Relaxed structures: Sr0.5Pb0.5Hf0.5Sn0.5O3/LaAl0.25Y0.75O3 on Sr0.5Pb0.5Hf0.5Sn0.5O3(001)

Each layer is strained to the substrate's lattice, and an alloy is one ordered cell. In a superlattice, the layers' middles were held while the interfaces relaxed.

Bulk LaAl0.25Y0.75O3, strained in its (001) plane, started from a⁻a⁻c⁺ tilts (LaAl0.25Y0.75O3), relaxed in r2SCAN:
{"group": "P-1", "cell": {"a": 5.769, "b": 5.769, "c": 8.496, "alpha": 90.4, "beta": 90.46, "gamma": 90.0}, "sites": [["Al", "1a", 0, 0, 0], ["La", "2i", 0.0125, 0.4538, 0.2337], ["La", "2i", 0.4827, 0.9618, 0.2346], ["O", "2i", 0.1091, 0.9623, 0.7692], ["O", "2i", 0.192, 0.6931, 0.4238], ["O", "2i", 0.1923, 0.7295, 0.0492], ["O", "2i", 0.2644, 0.1955, 0.0489], ["O", "2i", 0.3059, 0.1926, 0.4204], ["O", "2i", 0.3861, 0.4573, 0.7518], ["Y", "1b", 0, 0, 0.5], ["Y", "1e", 0.5, 0.5, 0], ["Y", "1h", 0.5, 0.5, 0.5]]}

Bulk LaAl0.25Y0.75O3, strained in its (001) plane, started from a⁻a⁻c⁻ tilts (LaAl0.25Y0.75O3), relaxed in r2SCAN:
{"group": "P-1", "cell": {"a": 5.769, "b": 5.769, "c": 8.495, "alpha": 90.4, "beta": 90.46, "gamma": 90.0}, "sites": [["Al", "1a", 0, 0, 0], ["La", "2i", 0.0126, 0.4538, 0.2337], ["La", "2i", 0.4826, 0.9618, 0.2347], ["O", "2i", 0.1091, 0.9622, 0.7692], ["O", "2i", 0.1923, 0.6934, 0.4236], ["O", "2i", 0.1924, 0.7295, 0.0493], ["O", "2i", 0.2644, 0.1955, 0.0489], ["O", "2i", 0.3056, 0.1929, 0.4203], ["O", "2i", 0.386, 0.4573, 0.7518], ["Y", "1b", 0, 0, 0.5], ["Y", "1e", 0.5, 0.5, 0], ["Y", "1h", 0.5, 0.5, 0.5]]}

A superlattice of the two layers (3 Al, 6 Hf, 11 La, 72 O, 6 Pb, 7 Sn, 7 Sr and 8 Y atoms), relaxed in r2SCAN:
120
Lattice="5.769 0 0 0 5.769 0 0.1776 -0.1841 49.8501" pbc="T T T"
Al 0.068 0.049 0.021
O 4.357 4.357 0.339
O 4.4 1.397 0.351
La 0.019 2.932 1.835
La 2.87 5.739 1.848
O 0.44 0.002 1.925
O 2.46 2.979 2.003
O 3.78 0.822 3.719
O 4.905 3.722 3.729
Y 2.949 2.832 4.248
Y 5.74 5.74 4.259
O 1.194 1.651 4.895
O 1.739 4.536 4.888
La 2.796 0.17 6.444
O 3.588 2.593 6.368
La 0.132 3.1 6.472
O 5.178 5.501 6.506
O 1.175 1.504 8.077
O 1.591 4.585 8.08
Y 2.953 2.825 8.495
Al 0.068 5.71 8.495
O 4.315 1.065 8.91
O 4.731 4.146 8.914
O 0.713 0.145 10.456
La 5.781 2.545 10.481
La 3.069 5.475 10.489
O 2.313 3.057 10.603
O 4.102 1.027 12.067
O 4.759 3.914 12.096
Y 2.987 2.796 12.743
Y 0.103 5.68 12.743
O 1.216 1.677 13.39
O 1.873 4.564 13.419
O 3.661 2.534 14.882
La 2.906 0.116 14.997
La 0.193 3.046 15.005
O 5.261 5.446 15.03
O 1.239 1.446 16.572
O 1.658 4.526 16.571
Y 3.023 2.764 16.979
Al 0.127 5.65 16.979
O 4.373 1.003 17.4
O 4.796 4.082 17.404
O 0.743 0.07 18.912
La 0.09 2.495 18.975
La 3.116 5.413 18.959
O 2.386 2.995 19.083
O 4.076 0.908 20.607
O 4.808 3.82 20.601
Y 0.167 5.613 21.141
Y 3.027 2.735 21.226
O 1.16 1.686 21.699
O 1.825 4.429 21.853
La 0.283 3.007 23.33
Sr 2.996 0.05 23.389
O 3.636 2.608 23.438
O 5.431 5.426 23.442
O 1.441 1.486 25.03
O 1.775 4.324 25.09
Sn 3.084 2.736 25.411
Hf 0.144 5.667 25.415
O 4.294 1.097 25.751
O 4.671 4.002 25.778
O 2.696 2.793 27.437
Pb 0.124 2.755 27.471
Sr 3.089 5.481 27.484
O 0.579 5.586 27.463
O 4.346 1.105 29.242
O 4.635 4.044 29.191
Hf 3.061 2.711 29.486
Sn 0.186 5.613 29.484
O 1.51 1.381 29.797
O 1.775 4.315 29.76
Sr 3.047 -0.057 31.521
O 3.436 2.686 31.526
Pb 0.23 2.81 31.512
O 5.58 5.527 31.513
O 1.493 1.416 33.24
O 1.815 4.332 33.309
Sn 3.069 2.713 33.55
Hf 0.184 5.598 33.55
O 4.322 1.094 33.791
O 4.645 4.01 33.859
O 0.553 -0.11 35.594
Pb 0.137 2.637 35.591
O 2.707 2.745 35.58
Sr 3.092 5.481 35.584
O 4.651 4.021 37.32
O 4.338 1.089 37.378
Hf 3.067 2.71 37.625
Sn 0.183 5.595 37.625
O 1.483 1.399 37.929
O 1.796 4.331 37.872
Sr 3.042 -0.061 39.665
O 3.427 2.675 39.67
Pb 0.228 2.783 39.659
O 5.581 5.531 39.656
O 1.5 1.409 41.445
O 1.804 4.323 41.469
Hf 0.178 -0.14 41.716
Sn 3.073 2.718 41.715
O 4.303 1.076 41.948
O 4.653 4.002 42.007
O 2.759 2.794 43.766
Pb 5.923 2.917 43.797
O 0.517 5.461 43.795
Sr 3.085 5.533 43.787
O 4.384 1.119 45.614
O 4.599 4.088 45.6
Hf 3.066 2.682 45.814
Sn 0.186 -0.13 45.879
O 1.609 1.28 46.065
O 1.695 4.23 46.119
Sr 3.062 -0.142 47.87
O 3.394 2.724 47.867
Pb 0.232 3.028 47.886
O 5.635 5.452 47.975
O 1.706 1.117 49.711
O 1.552 4.125 49.662
Sn 3.071 2.678 49.844
